Relaxed structures from a DFT study of HCl adsorbed on GaN(0001), with NH2 on three in four of the top Ga atoms and NH3 on the rest

They can include metastable forms and reference structures, such as a clean host or a free molecule. Learned potentials proposed many of the starting structures, and made any amorphous part.

A slab (ClGa48H37N60), relaxed in r2SCAN+rVV10 with the first 57 atoms held:
146
Lattice="11.0056 0 0 -5.5028 9.5311 0 0 0 29" pbc="T T F"
H 1.828 0.011 5
H -0.904 1.588 5
H 1.828 3.165 5
H 7.331 3.188 5
H 4.598 4.766 5
H 7.33 6.342 5
H 1.827 6.365 5
H -0.904 7.942 5
H 1.828 9.52 5
N 7.339 0.003 6.02
N 4.586 1.588 5.954
N 10.085 1.588 6.02
N 1.836 3.18 6.02
N 7.339 3.174 6.02
N -0.917 4.766 5.954
N 4.582 4.766 6.02
N -3.667 6.357 6.02
N 1.836 6.351 6.02
N -0.921 7.942 6.02
N 4.586 7.943 5.954
N -3.667 9.528 6.02
Ga 3.708 0.068 6.603
Ga 0.917 1.588 6.64
Ga 6.341 1.589 6.604
Ga 3.708 3.109 6.603
Ga -1.795 3.245 6.604
Ga 0.839 4.766 6.603
Ga 6.42 4.766 6.64
Ga -1.795 6.286 6.603
Ga 3.708 6.422 6.603
Ga 0.917 7.943 6.64
Ga 6.342 7.943 6.603
Ga 3.708 9.463 6.604
N 3.668 0 8.56
N 9.171 0 8.56
N 0.917 1.589 8.56
N 6.42 1.589 8.56
N -1.834 3.177 8.56
N 3.668 3.177 8.56
N 0.917 4.766 8.56
N 6.42 4.766 8.56
N -1.834 6.354 8.56
N 3.668 6.354 8.56
N -4.586 7.943 8.56
N 0.917 7.943 8.56
Ga 1.834 0 9.198
Ga 7.337 0 9.198
Ga -0.917 1.589 9.198
Ga 4.586 1.589 9.198
Ga 1.834 3.177 9.198
Ga 7.337 3.177 9.198
Ga -0.917 4.766 9.198
Ga 4.586 4.766 9.198
Ga -3.668 6.354 9.198
Ga 1.834 6.354 9.198
Ga -0.917 7.943 9.198
Ga 4.586 7.943 9.198
N 1.836 0.003 11.144
N -0.912 1.585 11.137
N 4.586 1.587 11.147
N 1.831 3.172 11.136
N 7.337 3.183 11.137
N -0.919 4.767 11.146
N 4.592 4.765 11.136
N 1.832 6.361 11.136
N 7.333 6.354 11.144
N -0.915 7.941 11.144
N 4.587 7.944 11.146
N 1.829 9.529 11.138
Ga 9.164 0.004 11.781
Ga 0.917 1.588 11.803
Ga 6.427 1.593 11.783
Ga 3.665 3.182 11.777
Ga 9.171 3.168 11.78
Ga 0.924 4.767 11.775
Ga 6.421 4.766 11.804
Ga 3.667 6.349 11.777
Ga -1.84 6.357 11.791
Ga -4.581 7.947 11.792
Ga 0.916 7.944 11.804
Ga -1.833 9.526 11.792
N 9.156 0.005 13.723
N 0.917 1.587 13.743
N 6.432 1.6 13.724
N 3.662 3.185 13.716
N 9.175 3.161 13.721
N 0.928 4.768 13.713
N 6.422 4.767 13.743
N 3.665 6.345 13.714
N -1.846 6.351 13.744
N 0.914 7.944 13.743
N -4.584 7.955 13.745
N -1.825 9.525 13.746
Ga 4.592 1.602 14.287
Ga -0.908 4.754 14.276
Ga 4.571 7.941 14.285
Ga 1.844 0.015 14.405
Ga 7.323 0.003 14.399
Ga 10.093 1.575 14.397
Ga 1.831 3.18 14.392
Ga 7.347 3.189 14.4
Ga 4.585 4.763 14.393
Ga 1.838 6.357 14.392
Ga 7.32 6.356 14.407
Ga -0.912 7.927 14.408
N 7.184 0.073 16.313
N 1.991 0.169 16.307
N 10.104 1.417 16.312
N 4.649 1.699 16.278
N 1.731 3.2 16.308
N 7.493 3.276 16.314
N -0.852 4.662 16.269
N 4.619 4.667 16.305
N 1.903 6.43 16.305
N 7.116 6.413 16.306
N -0.847 7.729 16.308
N 4.465 7.938 16.277
H 4.697 2.704 16.538
H -0.001 4.12 16.522
H 3.572 7.476 16.538
H 5.488 1.182 16.59
H 1.842 2.221 16.586
H -1.723 4.192 16.573
H 5.413 5.247 16.589
H -0.783 5.617 16.63
H 1.001 6.824 16.587
H 5.252 7.399 16.647
H 4.49 8.922 16.591
H 8.044 0.451 16.702
H 3.791 1.288 16.654
H -0.063 1.861 16.676
H 9.352 1.981 16.7
H 7.371 2.346 16.706
H 2.558 3.644 16.697
H 6.702 3.793 16.689
H 3.822 5.158 16.7
H 1.882 5.493 16.696
H -3.659 7.319 16.695
H -1.728 7.467 16.732
H 1.657 8.657 16.68
H -2.839 9.052 16.699
H 1.126 0.08 16.83
H 7.617 5.715 16.845
H -0.461 8.504 16.834
H -1.14 4.972 19.135
Cl -2.041 5.819 19.467

A slab (ClGa48H37N60), relaxed in r2SCAN+rVV10 with the first 57 atoms held:
146
Lattice="11.0056 0 0 -5.5028 9.5311 0 0 0 29" pbc="T T F"
H 1.828 0.011 5
H -0.904 1.588 5
H 1.828 3.165 5
H 7.331 3.188 5
H 4.598 4.766 5
H 7.33 6.342 5
H 1.827 6.365 5
H -0.904 7.942 5
H 1.828 9.52 5
N 7.339 0.003 6.02
N 4.586 1.588 5.954
N 10.085 1.588 6.02
N 1.836 3.18 6.02
N 7.339 3.174 6.02
N -0.917 4.766 5.954
N 4.582 4.766 6.02
N -3.667 6.357 6.02
N 1.836 6.351 6.02
N -0.921 7.942 6.02
N 4.586 7.943 5.954
N -3.667 9.528 6.02
Ga 3.708 0.068 6.603
Ga 0.917 1.588 6.64
Ga 6.341 1.589 6.604
Ga 3.708 3.109 6.603
Ga -1.795 3.245 6.604
Ga 0.839 4.766 6.603
Ga 6.42 4.766 6.64
Ga -1.795 6.286 6.603
Ga 3.708 6.422 6.603
Ga 0.917 7.943 6.64
Ga 6.342 7.943 6.603
Ga 3.708 9.463 6.604
N 3.668 0 8.56
N 9.171 0 8.56
N 0.917 1.589 8.56
N 6.42 1.589 8.56
N -1.834 3.177 8.56
N 3.668 3.177 8.56
N 0.917 4.766 8.56
N 6.42 4.766 8.56
N -1.834 6.354 8.56
N 3.668 6.354 8.56
N -4.586 7.943 8.56
N 0.917 7.943 8.56
Ga 1.834 0 9.198
Ga 7.337 0 9.198
Ga -0.917 1.589 9.198
Ga 4.586 1.589 9.198
Ga 1.834 3.177 9.198
Ga 7.337 3.177 9.198
Ga -0.917 4.766 9.198
Ga 4.586 4.766 9.198
Ga -3.668 6.354 9.198
Ga 1.834 6.354 9.198
Ga -0.917 7.943 9.198
Ga 4.586 7.943 9.198
N 1.836 0.003 11.144
N -0.912 1.586 11.137
N 4.586 1.586 11.146
N 1.83 3.172 11.136
N 7.337 3.183 11.137
N -0.919 4.766 11.146
N 4.592 4.765 11.136
N 1.832 6.36 11.136
N 7.334 6.354 11.144
N -0.915 7.94 11.144
N 4.587 7.944 11.146
N 1.829 9.528 11.137
Ga 9.164 0.004 11.782
Ga 0.916 1.587 11.803
Ga 6.427 1.593 11.782
Ga 3.665 3.182 11.776
Ga 9.171 3.169 11.782
Ga 0.923 4.767 11.776
Ga 6.421 4.766 11.804
Ga 3.666 6.348 11.777
Ga -1.84 6.356 11.791
Ga -4.582 7.947 11.792
Ga 0.917 7.944 11.804
Ga -1.833 9.526 11.792
N 9.156 0.005 13.723
N 0.917 1.586 13.742
N 6.432 1.599 13.723
N 3.663 3.185 13.713
N 9.175 3.161 13.723
N 0.927 4.767 13.714
N 6.422 4.767 13.743
N 3.665 6.345 13.715
N -1.845 6.351 13.745
N 0.915 7.943 13.743
N -4.584 7.954 13.746
N -1.825 9.524 13.746
Ga 4.592 1.602 14.285
Ga -0.909 4.754 14.284
Ga 4.57 7.941 14.285
Ga 1.844 0.014 14.405
Ga 7.323 0.002 14.399
Ga 10.093 1.576 14.4
Ga 1.832 3.18 14.389
Ga 7.347 3.188 14.399
Ga 4.585 4.763 14.392
Ga 1.837 6.354 14.394
Ga 7.32 6.356 14.405
Ga -0.91 7.927 14.405
N 7.181 0.072 16.313
N 1.988 0.165 16.308
N 10.104 1.411 16.312
N 4.649 1.697 16.277
N 1.746 3.193 16.302
N 7.48 3.279 16.313
N -0.853 4.662 16.272
N 4.621 4.668 16.305
N 1.903 6.429 16.307
N 7.12 6.403 16.308
N -0.848 7.73 16.308
N 4.463 7.939 16.277
H 4.695 2.701 16.538
H -0.008 4.119 16.535
H 3.571 7.475 16.538
H 5.49 1.182 16.587
H 1.855 2.213 16.578
H -1.716 4.191 16.591
H 5.413 5.252 16.585
H 1.002 6.823 16.59
H 5.25 7.402 16.649
H 4.488 8.924 16.588
H 8.043 0.447 16.702
H 3.791 1.285 16.653
H -0.061 1.843 16.684
H 9.36 1.974 16.714
H 7.381 2.346 16.705
H 2.575 3.637 16.689
H 6.668 3.771 16.678
H 3.822 5.156 16.702
H 1.882 5.494 16.704
H -0.777 5.609 16.651
H -3.652 7.304 16.705
H -1.743 7.479 16.709
H 1.654 8.654 16.677
H -2.845 9.049 16.704
H 1.124 0.086 16.833
H 7.621 5.689 16.825
H -0.479 8.52 16.826
Cl 0.644 3.248 19.263
H 0.191 3.215 20.462
